Relaxed surfaces of MnAg3 (Cmmm)

Miller indices refer to the conventional cell with roughly a = 8.1 Å, b = 5.8 Å, c = 2.9 Å. A slab's termination, or an adsorbate's site, needn't be the most stable one. Unless it was free, the lattice is the bulk crystal's, which may come from another functional.

A (110) slab (18 Ag and 6 Mn atoms), relaxed in r2SCAN with the first 8 atoms held:
24
Lattice="4.9801 0 0 0 5.8008 0 0 0 26.1527" pbc="T T F"
Mn 3.337 0 11.901
Ag 0.847 1.45 11.901
Mn 3.337 2.9 11.901
Ag 0.847 4.351 11.901
Ag 0.025 0 14.252
Ag 2.515 1.45 14.252
Ag 0.025 2.9 14.252
Ag 2.515 4.351 14.252
Mn 4.938 0 7.192
Ag 2.453 1.45 7.187
Mn 4.938 2.9 7.192
Ag 2.453 4.351 7.187
Ag 1.664 0 9.555
Ag 4.152 1.45 9.566
Ag 1.664 2.9 9.555
Ag 4.152 4.351 9.566
Mn 1.704 0 16.608
Ag 4.196 1.45 16.585
Mn 1.704 2.9 16.608
Ag 4.196 4.351 16.585
Ag 3.363 0 18.922
Ag 0.907 1.45 18.912
Ag 3.363 2.9 18.922
Ag 0.907 4.351 18.912

A (201) slab (30 Ag and 10 Mn atoms), relaxed in r2SCAN:
40
Lattice="5.7648 0 0 0 9.981 0 0 0 23.8411" pbc="T T F"
Ag 1.427 0.779 7.217
Ag 4.338 0.779 7.217
Ag 0 3.294 7.211
Mn 2.882 3.288 7.213
Ag 1.455 5.769 7.217
Ag 4.309 5.769 7.217
Mn 0 8.278 7.213
Ag 2.882 8.285 7.211
Mn 0 0.013 9.545
Mn 2.882 5.003 9.545
Ag 2.882 0.006 9.576
Ag 1.442 2.502 9.575
Ag 4.323 2.502 9.575
Ag 0 4.996 9.576
Ag 1.44 7.492 9.575
Ag 4.324 7.492 9.575
Mn 0 1.686 11.921
Ag 2.882 1.686 11.921
Ag 1.441 4.181 11.921
Ag 4.324 4.181 11.921
Ag 0 6.676 11.921
Mn 2.882 6.676 11.921
Ag 1.441 9.171 11.921
Ag 4.324 9.171 11.921
Ag 1.442 0.87 14.266
Ag 4.323 0.87 14.266
Mn 0 3.358 14.296
Ag 2.882 3.366 14.265
Ag 1.44 5.86 14.266
Ag 4.324 5.86 14.266
Mn 2.882 8.349 14.296
Ag 0 8.356 14.265
Ag 0 0.077 16.63
Mn 2.882 0.083 16.628
Ag 1.427 2.592 16.624
Ag 4.338 2.592 16.624
Mn 0 5.074 16.628
Ag 2.882 5.068 16.63
Ag 1.455 7.583 16.624
Ag 4.309 7.583 16.624

A (021) slab (36 Ag and 12 Mn atoms), relaxed in r2SCAN:
48
Lattice="8.1223 0 0 0 8.1782 0 0 0 24.6225" pbc="T T F"
Ag 0 4.085 7.213
Ag 4.061 8.174 7.213
Mn 0 0.015 7.269
Ag 1.992 2.052 7.26
Ag 6.13 2.052 7.26
Mn 4.061 4.104 7.269
Ag 2.069 6.141 7.26
Ag 6.053 6.141 7.26
Mn 0 2.081 9.238
Ag 4.061 2.051 9.233
Ag 0 6.141 9.233
Mn 4.061 6.17 9.238
Ag 2.035 0.016 9.253
Ag 6.088 0.016 9.253
Ag 2.026 4.105 9.253
Ag 6.096 4.105 9.253
Ag 0 0.03 11.273
Mn 4.061 0.026 11.31
Ag 2.026 2.07 11.289
Ag 6.096 2.07 11.289
Mn 0 4.115 11.31
Ag 4.061 4.119 11.273
Ag 2.035 6.16 11.289
Ag 6.088 6.16 11.289
Ag 2.026 0.038 13.333
Ag 6.096 0.038 13.333
Ag 0 2.078 13.349
Mn 4.061 2.083 13.312
Ag 2.035 4.127 13.333
Ag 6.088 4.127 13.333
Mn 0 6.172 13.312
Ag 4.061 6.167 13.349
Mn 0 0.027 15.384
Ag 4.061 0.057 15.39
Ag 2.035 2.092 15.369
Ag 6.088 2.092 15.369
Ag 0 4.146 15.39
Mn 4.061 4.116 15.384
Ag 2.026 6.182 15.369
Ag 6.096 6.182 15.369
Ag 1.992 0.056 17.362
Ag 6.13 0.056 17.362
Mn 0 2.093 17.353
Ag 4.061 2.113 17.41
Ag 2.069 4.145 17.362
Ag 6.053 4.145 17.362
Ag 0 6.202 17.41
Mn 4.061 6.182 17.353

A (100) slab (18 Ag and 6 Mn atoms), relaxed in r2SCAN with the first 8 atoms held:
24
Lattice="5.7648 0 0 0 5.8008 0 0 0 24.5528" pbc="T T F"
Ag 0 0 11.261
Mn 2.882 0 11.261
Ag 0 2.9 11.261
Mn 2.882 2.9 11.261
Ag 1.441 1.45 13.292
Ag 4.324 1.45 13.292
Ag 1.441 4.351 13.292
Ag 4.324 4.351 13.292
Ag 2.882 0 7.187
Ag 2.882 2.9 7.187
Mn 0 0 7.264
Mn 0 2.9 7.264
Ag 1.454 1.45 9.226
Ag 4.311 1.45 9.226
Ag 1.454 4.351 9.226
Ag 4.311 4.351 9.226
Mn 0 0 15.332
Ag 2.882 0 15.328
Mn 0 2.9 15.332
Ag 2.882 2.9 15.328
Ag 1.41 1.45 17.29
Ag 4.355 1.45 17.29
Ag 1.41 4.351 17.29
Ag 4.355 4.351 17.29
